Relaxed surfaces of Ga3Hf10C6SbIn (P3m1)

Miller indices refer to the conventional cell with roughly a = 3.3 Å, c = 36.3 Å. A slab's termination, or an adsorbate's site, needn't be the most stable one. Unless it was free, the lattice is the bulk crystal's, which may come from another functional.

A (0001) slab (6 C, 3 Ga, 10 Hf, 1 In and 1 Sb atoms), relaxed in PBEsol with the first 15 atoms held:
21
Lattice="3.2762 0 0 -1.6381 2.8373 0 0 0 48.0946" pbc="T T F"
Hf 0 1.892 12.405
C 1.638 0.946 13.772
Hf 0 0 14.931
Ga 0 1.892 17.169
Hf 0 0 19.382
C 1.638 0.946 20.62
Hf 0 1.892 21.853
Ga 0 0 24.075
Hf 0 1.892 26.296
C 1.638 0.946 27.531
Hf 0 0 28.768
Ga 0 1.892 30.98
Hf 0 0 33.206
C 1.638 0.946 34.37
Hf 0 1.892 35.74
In 0 1.892 7.401
Hf 1.638 0.946 9.875
C 0 0 11.033
C 0 0 37.114
Hf 1.638 0.946 38.277
Sb 0 1.892 40.694
